Relaxed crystal structures

Mo2S5 (R-3m), relaxed in r2SCAN+rVV10:
{"group": "R-3m", "cell": {"a": 3.13, "c": 46.089}, "sites": [["Mo", "6c", 0, 0, 0.0993], ["S", "3a", 0, 0, 0], ["S", "6c", 0, 0, 0.2], ["S", "6c", 0, 0, 0.268]]}

Mo2S5 (P3m1), relaxed in r2SCAN+rVV10:
{"group": "P3m1", "cell": {"a": 6.374, "c": 22.466}, "sites": [["S", "3d", 0.1678, 0.8322, 0.02], ["S", "3d", 0.8321, 0.1679, 0.9809], ["S", "1a", 0, 0, 0.1564], ["S", "3d", 0.5006, 0.4994, 0.1555], ["Mo", "1b", "1/3", "2/3", 0.2243], ["Mo", "3d", 0.8335, 0.1665, 0.2249], ["S", "1a", 0, 0, 0.2942], ["S", "3d", 0.4996, 0.5004, 0.2937], ["S", "1b", "1/3", "2/3", 0.432], ["S", "3d", 0.8333, 0.1667, 0.432], ["Mo", "1a", 0, 0, 0.501], ["Mo", "3d", 0.5, 0.5, 0.5011], ["S", "1b", "1/3", "2/3", 0.5701], ["S", "3d", 0.8333, 0.1667, 0.5701], ["S", "1a", 0, 0, 0.7082], ["S", "3d", 0.5, 0.5, 0.7084], ["Mo", "1b", "1/3", "2/3", 0.7773], ["Mo", "3d", 0.8334, 0.1666, 0.7774], ["S", "1a", 0, 0, 0.846], ["S", "3d", 0.4997, 0.5003, 0.8466]]}

Mo2S5 (P1), relaxed in r2SCAN+rVV10:
{"group": "P1", "cell": {"a": 8.411, "b": 5.497, "c": 23.215, "alpha": 91.77, "beta": 88.28, "gamma": 130.9}, "sites": [["S", "1a", 0.0776, 0.181, 0.976], ["S", "1a", 0.1016, 0.8218, 0.9806], ["S", "1a", 0.5805, 0.1698, 0.0165], ["S", "1a", 0.3926, 0.0478, 0.9466], ["S", "1a", 0.7836, 0.9208, 0.9439], ["S", "1a", 0.5918, -0.1922, 0.0144], ["S", "1a", -0.0089, -0.0478, 0.1461], ["S", "1a", 0.2414, 0.7024, 0.1463], ["S", "1a", 0.4905, 0.4511, 0.1467], ["S", "1a", 0.7427, 0.2046, 0.1469], ["Mo", "1a", 0.2378, 0.3744, 0.2135], ["Mo", "1a", 0.4882, 0.1244, 0.2135], ["Mo", "1a", 0.7383, 0.8745, 0.2134], ["Mo", "1a", -0.0111, 0.626, 0.2136], ["S", "1a", -0.0151, -0.0361, 0.2805], ["S", "1a", 0.2353, 0.7138, 0.2806], ["S", "1a", 0.4848, 0.4635, 0.2805], ["S", "1a", 0.7353, 0.214, 0.2805], ["S", "1a", 0.229, 0.3916, 0.4144], ["S", "1a", 0.479, 0.1416, 0.4144], ["S", "1a", 0.729, 0.8916, 0.4144], ["S", "1a", -0.021, 0.6416, 0.4144], ["Mo", "1a", -0.0242, -0.0195, 0.4815], ["Mo", "1a", 0.2258, 0.7305, 0.4815], ["Mo", "1a", 0.4758, 0.4805, 0.4815], ["Mo", "1a", 0.7258, 0.2305, 0.4815], ["S", "1a", 0.2227, 0.4028, 0.5485], ["S", "1a", 0.4727, 0.1528, 0.5485], ["S", "1a", 0.7227, 0.9028, 0.5485], ["S", "1a", -0.0273, 0.6528, 0.5485], ["S", "1a", -0.034, -0.0025, 0.6823], ["S", "1a", 0.2165, 0.7479, 0.6823], ["S", "1a", 0.4667, 0.4976, 0.6825], ["S", "1a", 0.7154, 0.2462, 0.6824], ["Mo", "1a", 0.2137, 0.4201, 0.7493], ["Mo", "1a", 0.463, 0.1697, 0.7496], ["Mo", "1a", 0.7131, 0.9197, 0.7496], ["Mo", "1a", -0.0374, 0.6688, 0.7492], ["S", "1a", -0.0388, 0.009, 0.8159], ["S", "1a", 0.2084, 0.7568, 0.8162], ["S", "1a", 0.4596, 0.5089, 0.8167], ["S", "1a", 0.7102, 0.2592, 0.8167]]}

Mo2S5 (Cmcm), relaxed in r2SCAN+rVV10:
{"group": "Cmcm", "cell": {"a": 3.189, "b": 30.041, "c": 12.171}, "sites": [["Mo", "4c", 0, 0.0852, 0.25], ["Mo", "4c", 0, 0.2632, 0.25], ["Mo", "4c", 0, 0.6707, 0.25], ["Mo", "4c", 0, 0.8505, 0.25], ["S", "8f", 0, 0.0757, 0.668], ["S", "8f", 0, 0.141, 0.1174], ["S", "8f", 0, 0.2676, 0.6232], ["S", "8f", 0, 0.3241, 0.1207], ["S", "8f", 0, 0.4659, 0.6658]]}

Mo2S5 (P1), relaxed in r2SCAN+rVV10:
{"group": "P1", "cell": {"a": 8.391, "b": 5.495, "c": 31.951, "alpha": 89.79, "beta": 88.08, "gamma": 130.88}, "sites": [["S", "1a", 0.4808, 0.269, 0.0212], ["S", "1a", 0.2702, 0.1405, 0.0699], ["S", "1a", 0.1698, 0.3934, 0.0613], ["S", "1a", 0.867, 0.0853, 0.0413], ["S", "1a", 0.8691, 0.1159, 0.977], ["S", "1a", 0.8929, 0.7997, 0.951], ["S", "1a", 0.2074, 0.049, 0.9351], ["S", "1a", 0.3222, 0.921, 0.9772], ["S", "1a", 0.0843, 0.0552, 0.1636], ["S", "1a", 0.3364, 0.8078, 0.163], ["S", "1a", 0.5867, 0.5585, 0.163], ["S", "1a", 0.8359, 0.3071, 0.163], ["Mo", "1a", 0.3244, 0.4612, 0.2118], ["Mo", "1a", 0.5744, 0.2117, 0.2118], ["Mo", "1a", 0.8236, 0.961, 0.212], ["Mo", "1a", 0.0742, 0.7105, 0.2119], ["S", "1a", 0.0627, 0.0318, 0.2607], ["S", "1a", 0.3129, 0.7819, 0.2606], ["S", "1a", 0.5621, 0.5313, 0.2607], ["S", "1a", 0.8123, 0.2821, 0.2607], ["S", "1a", 0.2891, 0.423, 0.3581], ["S", "1a", 0.5391, 0.1729, 0.358], ["S", "1a", 0.7891, 0.923, 0.358], ["S", "1a", 0.0391, 0.673, 0.358], ["Mo", "1a", 0.0274, -0.0064, 0.4068], ["Mo", "1a", 0.2774, 0.7436, 0.4068], ["Mo", "1a", 0.5274, 0.4936, 0.4068], ["Mo", "1a", 0.7774, 0.2436, 0.4068], ["S", "1a", 0.2657, 0.3975, 0.4556], ["S", "1a", 0.5157, 0.1475, 0.4556], ["S", "1a", 0.7657, 0.8975, 0.4556], ["S", "1a", 0.0157, 0.6475, 0.4556], ["S", "1a", -0.0075, -0.0444, 0.5529], ["S", "1a", 0.2425, 0.7056, 0.5529], ["S", "1a", 0.4925, 0.4556, 0.5529], ["S", "1a", 0.7425, 0.2056, 0.5529], ["Mo", "1a", 0.2308, 0.3595, 0.6017], ["Mo", "1a", 0.4808, 0.1095, 0.6017], ["Mo", "1a", 0.7308, 0.8595, 0.6017], ["Mo", "1a", -0.0192, 0.6095, 0.6017], ["S", "1a", -0.0308, -0.0698, 0.6504], ["S", "1a", 0.2192, 0.6802, 0.6504], ["S", "1a", 0.4692, 0.4302, 0.6504], ["S", "1a", 0.7192, 0.1802, 0.6504], ["S", "1a", 0.1954, 0.321, 0.748], ["S", "1a", 0.4459, 0.0719, 0.7478], ["S", "1a", 0.6956, 0.8204, 0.7478], ["S", "1a", -0.0538, 0.5723, 0.7478], ["Mo", "1a", -0.0665, -0.1087, 0.7968], ["Mo", "1a", 0.1843, 0.6428, 0.7966], ["Mo", "1a", 0.4341, 0.3919, 0.7967], ["Mo", "1a", 0.6846, 0.142, 0.7964], ["S", "1a", 0.1718, 0.2968, 0.8453], ["S", "1a", 0.4243, 0.0466, 0.8452], ["S", "1a", 0.6718, 0.7959, 0.8455], ["S", "1a", -0.0781, 0.5446, 0.8454]]}

Mo2S5 (Cm), relaxed in r2SCAN+rVV10:
{"group": "Cm", "cell": {"a": 10.985, "b": 12.696, "c": 16.553, "beta": 90.19}, "sites": [["S", "2a", 0.297, 0, 0.03], ["S", "2a", 0.8593, 0, 0.0284], ["S", "4b", 0.08, 0.1846, 0.03], ["S", "4b", 0.2329, 0.1311, 0.9713], ["S", "4b", 0.9256, 0.1316, 0.9716], ["S", "2a", -0.0099, 0, 0.2189], ["S", "2a", 0.4889, 0, 0.2183], ["S", "4b", -0.0119, 0.2503, 0.219], ["S", "4b", 0.2391, 0.1255, 0.2188], ["S", "4b", 0.239, 0.3748, 0.2183], ["Mo", "2a", 0.823, 0, 0.3122], ["Mo", "2a", 0.3227, 0, 0.3125], ["Mo", "4b", 0.8225, 0.2499, 0.313], ["Mo", "4b", 0.0728, 0.1252, 0.3127], ["Mo", "4b", 0.0726, 0.3752, 0.3126], ["S", "2a", -0.0101, 0, 0.4066], ["S", "2a", 0.4898, 0, 0.4066], ["S", "4b", -0.01, 0.2501, 0.4068], ["S", "4b", 0.2398, 0.1249, 0.4068], ["S", "4b", 0.2398, 0.3755, 0.4065], ["S", "2a", 0.8239, 0, 0.5948], ["S", "2a", 0.3244, 0, 0.5946], ["S", "4b", 0.824, 0.2499, 0.5946], ["S", "4b", 0.0739, 0.1249, 0.5945], ["S", "4b", 0.0741, 0.3751, 0.5948], ["Mo", "2a", -0.009, 0, 0.6887], ["Mo", "2a", 0.4913, 0, 0.6889], ["Mo", "4b", -0.0088, 0.2501, 0.6886], ["Mo", "4b", 0.2412, 0.1249, 0.6885], ["Mo", "4b", 0.2411, 0.375, 0.6889], ["S", "2a", 0.8247, 0, 0.7829], ["S", "2a", 0.325, 0, 0.7828], ["S", "4b", 0.8248, 0.2502, 0.7826], ["S", "4b", 0.0752, 0.1251, 0.7822], ["S", "4b", 0.0749, 0.3749, 0.7831]]}

Mo2S5 (P1), relaxed in r2SCAN+rVV10:
{"group": "P1", "cell": {"a": 8.397, "b": 5.493, "c": 39.504, "alpha": 90.13, "beta": 91.55, "gamma": 130.91}, "sites": [["S", "1a", 1.023, 0.8096, -0.0158], ["S", "1a", -0.13, -0.178, 0.0234], ["S", "1a", 0.42, 1.0847, 0.0398], ["S", "1a", 0.7373, 0.4295, 0.0531], ["S", "1a", 0.3693, 0.6856, 0.0216], ["S", "1a", 0.5214, 0.8078, 0.9769], ["S", "1a", 0.3503, -0.1991, 0.9376], ["S", "1a", 0.8922, 1.0562, 0.9214], ["S", "1a", 0.2031, 0.3934, 0.908], ["S", "1a", 0.8501, 0.6658, 0.9394], ["S", "1a", -0.0977, -0.125, 0.1261], ["S", "1a", 0.1503, 0.6213, 0.1258], ["S", "1a", 0.401, 0.3727, 0.1258], ["S", "1a", 0.6501, 0.1195, 0.1262], ["Mo", "1a", 0.1607, 0.2997, 0.1655], ["Mo", "1a", 0.4096, 0.0482, 0.1653], ["Mo", "1a", 0.6604, 0.7981, 0.1655], ["Mo", "1a", -0.0898, 0.5488, 0.1653], ["S", "1a", -0.0801, -0.1079, 0.2049], ["S", "1a", 0.1692, 0.6424, 0.2048], ["S", "1a", 0.4196, 0.3915, 0.2048], ["S", "1a", 0.6691, 0.1418, 0.2047], ["S", "1a", 0.1881, 0.3284, 0.2836], ["S", "1a", 0.4381, 0.0784, 0.2836], ["S", "1a", 0.6881, 0.8284, 0.2836], ["S", "1a", -0.0619, 0.5784, 0.2836], ["Mo", "1a", -0.0527, -0.0784, 0.323], ["Mo", "1a", 0.1973, 0.6716, 0.323], ["Mo", "1a", 0.4473, 0.4216, 0.323], ["Mo", "1a", 0.6973, 0.1716, 0.323], ["S", "1a", 0.2066, 0.3482, 0.3624], ["S", "1a", 0.4566, 0.0982, 0.3624], ["S", "1a", 0.7066, 0.8482, 0.3624], ["S", "1a", -0.0434, 0.5982, 0.3624], ["S", "1a", -0.0251, -0.0488, 0.4411], ["S", "1a", 0.2249, 0.7012, 0.4411], ["S", "1a", 0.4749, 0.4512, 0.4411], ["S", "1a", 0.7249, 0.2012, 0.4411], ["Mo", "1a", 0.2342, 0.3777, 0.4805], ["Mo", "1a", 0.4842, 0.1277, 0.4805], ["Mo", "1a", 0.7342, 0.8777, 0.4805], ["Mo", "1a", -0.0158, 0.6277, 0.4805], ["S", "1a", -0.0066, -0.0291, 0.5199], ["S", "1a", 0.2434, 0.7209, 0.5199], ["S", "1a", 0.4934, 0.4709, 0.5199], ["S", "1a", 0.7434, 0.2209, 0.5199], ["S", "1a", 0.2619, 0.4073, 0.5986], ["S", "1a", 0.5119, 0.1573, 0.5986], ["S", "1a", 0.7619, 0.9073, 0.5986], ["S", "1a", 0.0119, 0.6573, 0.5986], ["Mo", "1a", 0.0211, 0.0005, 0.638], ["Mo", "1a", 0.2711, 0.7505, 0.638], ["Mo", "1a", 0.5211, 0.5005, 0.638], ["Mo", "1a", 0.7711, 0.2505, 0.638], ["S", "1a", 0.2804, 0.4271, 0.6775], ["S", "1a", 0.5304, 0.1771, 0.6775], ["S", "1a", 0.7804, 0.9271, 0.6775], ["S", "1a", 0.0304, 0.6771, 0.6775], ["S", "1a", 0.0484, 0.0301, 0.7563], ["S", "1a", 0.2991, 0.7803, 0.7562], ["S", "1a", 0.5485, 0.5305, 0.7562], ["S", "1a", 0.7987, 0.2796, 0.7562], ["Mo", "1a", 0.308, 0.4569, 0.7957], ["Mo", "1a", 0.5584, 0.2076, 0.7956], ["Mo", "1a", 0.8074, 0.9562, 0.7957], ["Mo", "1a", 0.0581, 0.706, 0.7955], ["S", "1a", 0.0663, 0.0472, 0.8348], ["S", "1a", 0.3182, 0.8024, 0.8349], ["S", "1a", 0.5667, 0.5493, 0.8352], ["S", "1a", 0.8174, 0.3005, 0.8352]]}

Mo2S5 (C2/c), relaxed in r2SCAN+rVV10:
{"group": "C2/c", "cell": {"a": 14.24, "b": 6.013, "c": 6.135, "beta": 103.82}, "sites": [["Mo", "8f", 0.1548, 0.2634, 0.3352], ["S", "4e", 0, 0.0985, 0.25], ["S", "8f", 0.116, 0.3962, 0.9345], ["S", "8f", 0.3119, 0.3765, 0.3035]]}

Mo2S5 (C2), relaxed in r2SCAN+rVV10:
{"group": "C2", "cell": {"a": 11, "b": 6.358, "c": 32.281, "beta": 90.73}, "sites": [["S", "4c", 0.0028, -0.008, 0.0722], ["S", "4c", 0.2122, 0.0108, 0.0002], ["S", "4c", 0.1503, 0.1592, 0.0523], ["S", "4c", 0.8503, 0.1517, 0.0532], ["S", "4c", 0.1552, -0.0005, 0.1632], ["S", "4c", 0.1539, 0.4998, 0.1626], ["S", "4c", 0.4035, 0.2491, 0.1629], ["S", "4c", 0.4035, 0.7515, 0.163], ["Mo", "4c", 0.8224, 0.0001, 0.2109], ["Mo", "4c", 0.8226, 0.5001, 0.2115], ["Mo", "4c", 0.0725, 0.2498, 0.211], ["Mo", "4c", 0.0725, 0.7499, 0.211], ["S", "4c", 0.1572, -0.0001, 0.2594], ["S", "4c", 0.1576, 0.4999, 0.2591], ["S", "4c", 0.4078, 0.2509, 0.2593], ["S", "4c", 0.4078, 0.7493, 0.2593], ["S", "4c", 0.828, 0, 0.3556], ["S", "4c", 0.828, 0.5, 0.3556], ["S", "4c", 0.078, 0.25, 0.3556], ["S", "4c", 0.078, 0.75, 0.3556], ["Mo", "4c", 0.1631, 0, 0.4037], ["Mo", "4c", 0.1631, 0.5, 0.4037], ["Mo", "4c", 0.4131, 0.25, 0.4037], ["Mo", "4c", 0.4131, 0.75, 0.4037], ["S", "4c", 0.8316, 0, 0.4519], ["S", "4c", 0.8316, 0.5, 0.4519], ["S", "4c", 0.0816, 0.25, 0.4519], ["S", "4c", 0.0816, 0.75, 0.4519]]}

Mo2S5 (P1), relaxed in r2SCAN:
{"group": "P1", "cell": {"a": 8.423, "b": 5.517, "c": 33.514, "alpha": 89.8, "beta": 88.02, "gamma": 130.86}, "sites": [["S", "1a", 0.4808, 0.269, 0.0204], ["S", "1a", 0.2749, 0.1362, 0.068], ["S", "1a", 0.166, 0.3755, 0.0613], ["S", "1a", 0.8694, 0.0662, 0.0399], ["S", "1a", 0.8807, 0.1161, 0.9787], ["S", "1a", 0.9012, 0.8026, 0.9521], ["S", "1a", 0.2129, 0.0439, 0.937], ["S", "1a", 0.3258, 0.9225, 0.9786], ["S", "1a", 0.0927, 0.0349, 0.1669], ["S", "1a", 0.3434, 0.786, 0.1667], ["S", "1a", 0.5936, 0.5361, 0.1667], ["S", "1a", 0.8432, 0.2856, 0.1667], ["Mo", "1a", 0.3314, 0.4394, 0.213], ["Mo", "1a", 0.5814, 0.1896, 0.2131], ["Mo", "1a", 0.8311, 0.9393, 0.2132], ["Mo", "1a", 0.0813, 0.6891, 0.2131], ["S", "1a", 0.0695, 0.0099, 0.2595], ["S", "1a", 0.3195, 0.7598, 0.2594], ["S", "1a", 0.5692, 0.5097, 0.2595], ["S", "1a", 0.8194, 0.26, 0.2595], ["S", "1a", 0.2932, 0.3981, 0.3607], ["S", "1a", 0.5432, 0.1481, 0.3607], ["S", "1a", 0.7932, 0.8981, 0.3607], ["S", "1a", 0.0432, 0.6481, 0.3607], ["Mo", "1a", 0.0314, 0.9686, 0.4071], ["Mo", "1a", 0.2814, 0.7186, 0.4071], ["Mo", "1a", 0.5314, 0.4686, 0.4071], ["Mo", "1a", 0.7814, 0.2186, 0.4071], ["S", "1a", 0.2694, 0.3723, 0.4535], ["S", "1a", 0.5194, 0.1223, 0.4535], ["S", "1a", 0.7694, 0.8723, 0.4535], ["S", "1a", 0.0194, 0.6223, 0.4535], ["S", "1a", 0.9935, 0.9275, 0.5547], ["S", "1a", 0.2435, 0.6775, 0.5547], ["S", "1a", 0.4935, 0.4275, 0.5547], ["S", "1a", 0.7435, 0.1775, 0.5547], ["Mo", "1a", 0.2315, 0.3312, 0.6011], ["Mo", "1a", 0.4815, 0.0812, 0.6011], ["Mo", "1a", 0.7315, 0.8312, 0.6011], ["Mo", "1a", 0.9816, 0.5812, 0.6011], ["S", "1a", 0.9697, 0.9017, 0.6475], ["S", "1a", 0.2197, 0.6517, 0.6475], ["S", "1a", 0.4697, 0.4017, 0.6475], ["S", "1a", 0.7197, 0.1517, 0.6475], ["S", "1a", 0.1934, 0.29, 0.7488], ["S", "1a", 0.4436, 0.0403, 0.7487], ["S", "1a", 0.6935, 0.7897, 0.7487], ["S", "1a", 0.9437, 0.5405, 0.7487], ["Mo", "1a", 0.9314, 0.8603, 0.7952], ["Mo", "1a", 0.1817, 0.6109, 0.7951], ["Mo", "1a", 0.4316, 0.3605, 0.7951], ["Mo", "1a", 0.6818, 0.1106, 0.795], ["S", "1a", 0.1694, 0.2645, 0.8415], ["S", "1a", 0.4204, 0.0146, 0.8414], ["S", "1a", 0.6694, 0.7642, 0.8415], ["S", "1a", 0.9195, 0.514, 0.8415]]}

Mo2S5 (C2/m), relaxed in r2SCAN+rVV10:
{"group": "C2/m", "cell": {"a": 5.506, "b": 9.557, "c": 30.457, "beta": 90.7}, "sites": [["Mo", "4i", 0.0076, 0, 0.1026], ["Mo", "4i", 0.0205, 0, 0.3078], ["Mo", "8j", 0.0076, 0.3333, 0.1026], ["Mo", "8j", 0.0207, 0.3336, 0.3077], ["S", "4i", 0.2361, 0, 0.5424], ["S", "4i", 0.3225, 0, 0.8465], ["S", "4i", 0.3293, 0, 0.9484], ["S", "4i", 0.3503, 0, 0.2568], ["S", "4i", 0.357, 0, 0.3589], ["S", "8j", 0.0243, 0.3364, 0.4665], ["S", "8j", 0.1422, 0.1674, 0.6413], ["S", "8j", 0.1491, 0.1666, 0.7432], ["S", "8j", 0.1707, 0.1667, 0.0516], ["S", "8j", 0.1776, 0.1667, 0.1535]]}
